Relaxed structures: R-3m KNdS2(0001) on P63/mmc WSe2(0001)

4 cells of KNdS2(0001) on 7 of WSe2(0001), with [2-1-10] along [5-4-10]; the film is strained by +4.6% and +4.6% in the plane and −4.5% along its normal. The learned potential PET-MAD placed the film on the substrate, for up to three pairs of terminations. DFT then relaxed up to 6 Å on each side of the interface, with the rest of the substrate held and the rest of the film rigid, and the same atoms of each slab alone.

The interface (12 K, 12 Nd, 24 S, 56 Se and 28 W atoms), relaxed in r2SCAN+rVV10:
132
Lattice="-1.6497 8.5719 0 -6.5986 -5.7146 0 0 0 60.48" pbc="T T F"
Se -6.592 -1.912 7.02
Se -3.293 -1.912 7.02
Se -4.942 0.946 7.02
Se -1.643 0.946 7.02
Se -6.592 3.803 7.02
Se -3.293 3.803 7.02
Se -1.643 6.66 7.02
W -6.595 -3.817 8.684
W -4.945 -0.959 8.684
W -1.646 -0.959 8.684
W -6.595 1.898 8.684
W -3.296 1.898 8.684
W -4.945 4.755 8.684
W -1.646 4.755 8.684
Se -6.595 -1.912 10.344
Se -3.296 -1.912 10.344
Se -4.945 0.945 10.344
Se -1.646 0.945 10.344
Se -6.595 3.803 10.344
Se -3.296 3.803 10.344
Se -1.646 6.66 10.344
Se -6.599 -3.81 13.66
Se -4.949 -0.952 13.66
Se -1.65 -0.952 13.66
Se -6.599 1.905 13.66
Se -3.299 1.905 13.66
Se -4.949 4.762 13.66
Se -1.65 4.762 13.66
W -6.599 -1.905 15.326
W -3.299 -1.905 15.326
W -4.949 0.952 15.326
W -1.65 0.952 15.326
W -6.599 3.81 15.326
W -3.299 3.81 15.326
W -1.65 6.667 15.326
Se -6.599 -3.81 16.993
Se -4.949 -0.952 16.993
Se -1.65 -0.952 16.993
Se -6.599 1.905 16.993
Se -3.299 1.905 16.993
Se -4.949 4.762 16.993
Se -1.65 4.762 16.993
Se -6.599 -1.905 20.202
Se -3.299 -1.905 20.202
Se -4.949 0.952 20.202
Se -1.65 0.952 20.202
Se -6.599 3.81 20.202
Se -3.299 3.81 20.202
Se -1.65 6.667 20.202
W -6.599 -3.81 21.868
W -4.949 -0.952 21.868
W -1.65 -0.952 21.868
W -6.599 1.905 21.868
W -3.299 1.905 21.868
W -4.949 4.762 21.868
W -1.65 4.762 21.868
Se -6.599 -1.905 23.534
Se -3.299 -1.905 23.534
Se -4.949 0.952 23.534
Se -1.65 0.952 23.534
Se -6.599 3.81 23.534
Se -3.299 3.81 23.534
Se -1.65 6.667 23.534
Se -6.611 -3.813 26.805
Se -4.971 -0.96 26.805
Se -1.669 -0.965 26.804
Se -6.615 1.898 26.81
Se -3.314 1.901 26.806
Se -4.967 4.754 26.8
Se -1.666 4.756 26.802
W -6.621 -1.909 28.478
W -3.326 -1.921 28.471
W -4.963 0.941 28.473
W -1.659 0.944 28.466
W -6.611 3.807 28.475
W -3.316 3.813 28.473
W -1.667 6.651 28.473
Se -6.613 -3.814 30.142
Se -4.968 -0.965 30.143
Se -1.68 -0.967 30.122
Se -6.615 1.899 30.137
Se -3.301 1.907 30.122
Se -4.966 4.755 30.151
Se -1.669 4.756 30.153
K -0.384 -0.225 33.07
K -4.596 1.126 33.062
S -5.356 -1.157 34.844
S -2.082 1.64 34.755
S -6.189 3.072 34.773
S -2.866 6.005 34.823
Nd -6.174 -3.527 36.192
Nd -3.694 3.62 36.175
Nd -2.893 -0.729 36.276
Nd -7.019 0.699 36.289
S -3.717 -3.111 37.684
S -0.403 -0.198 37.703
S -4.521 1.232 37.699
S -1.246 4.032 37.688
K -5.359 -1.178 39.742
K -2.059 1.679 39.742
K -6.184 3.107 39.742
K -2.884 5.965 39.742
S -6.183 -3.56 41.784
S -2.884 -0.703 41.784
S -7.008 0.726 41.784
S -3.708 3.583 41.784
Nd -3.707 -3.082 43.221
Nd -0.408 -0.225 43.221
Nd -4.532 1.204 43.221
Nd -1.233 4.061 43.221
S -5.357 -1.178 44.664
S -2.058 1.679 44.664
S -6.182 3.108 44.664
S -2.883 5.965 44.664
K -6.184 -3.559 46.704
K -2.884 -0.702 46.704
K -7.008 0.726 46.704
K -3.709 3.584 46.704
S -3.697 -3.049 48.737
S -0.421 -0.259 48.728
S -4.546 1.17 48.728
S -1.222 4.094 48.737
Nd -2.049 1.704 50.173
Nd -6.173 3.132 50.173
Nd -5.363 -1.203 50.283
Nd -2.889 5.94 50.283
S -6.194 -3.589 51.678
S -3.719 3.554 51.678
S -2.866 -0.653 51.763
S -6.991 0.776 51.763
K -0.394 -0.187 53.463
K -4.518 1.242 53.463

The strained slab of R-3m KNdS2(0001) alone (12 K, 12 Nd and 24 S atoms), relaxed in r2SCAN+rVV10:
48
Lattice="-1.6497 8.5719 0 -6.5986 -5.7146 0 0 0 33.6" pbc="T T F"
K -0.424 -0.27 6.619
K -4.55 1.156 6.619
S -2.075 1.636 8.302
S -6.198 3.064 8.302
S -5.344 -1.137 8.395
S -2.87 6.007 8.395
Nd -6.17 -3.522 9.745
Nd -3.695 3.621 9.745
Nd -2.892 -0.725 9.853
Nd -7.016 0.703 9.853
S -3.72 -3.114 11.241
S -1.245 4.03 11.241
S -0.396 -0.186 11.262
S -4.52 1.243 11.262
K -5.359 -1.174 13.318
K -2.06 1.683 13.318
K -6.184 3.112 13.318
K -2.885 5.969 13.318
S -6.184 -3.555 15.36
S -2.884 -0.698 15.36
S -7.008 0.731 15.36
S -3.709 3.588 15.36
Nd -3.708 -3.078 16.797
Nd -0.409 -0.22 16.797
Nd -4.533 1.208 16.797
Nd -1.234 4.066 16.797
S -5.358 -1.173 18.24
S -2.059 1.684 18.24
S -6.183 3.112 18.24
S -2.883 5.97 18.24
K -6.184 -3.555 20.28
K -2.885 -0.697 20.28
K -7.009 0.731 20.28
K -3.71 3.588 20.28
S -3.697 -3.044 22.313
S -0.422 -0.254 22.305
S -4.546 1.174 22.305
S -1.223 4.099 22.313
Nd -2.05 1.708 23.749
Nd -6.174 3.137 23.749
Nd -5.364 -1.198 23.859
Nd -2.889 5.945 23.859
S -6.195 -3.584 25.254
S -2.867 -0.648 25.339
S -6.992 0.78 25.339
S -3.72 3.559 25.254
K -0.394 -0.182 27.039
K -4.518 1.246 27.039
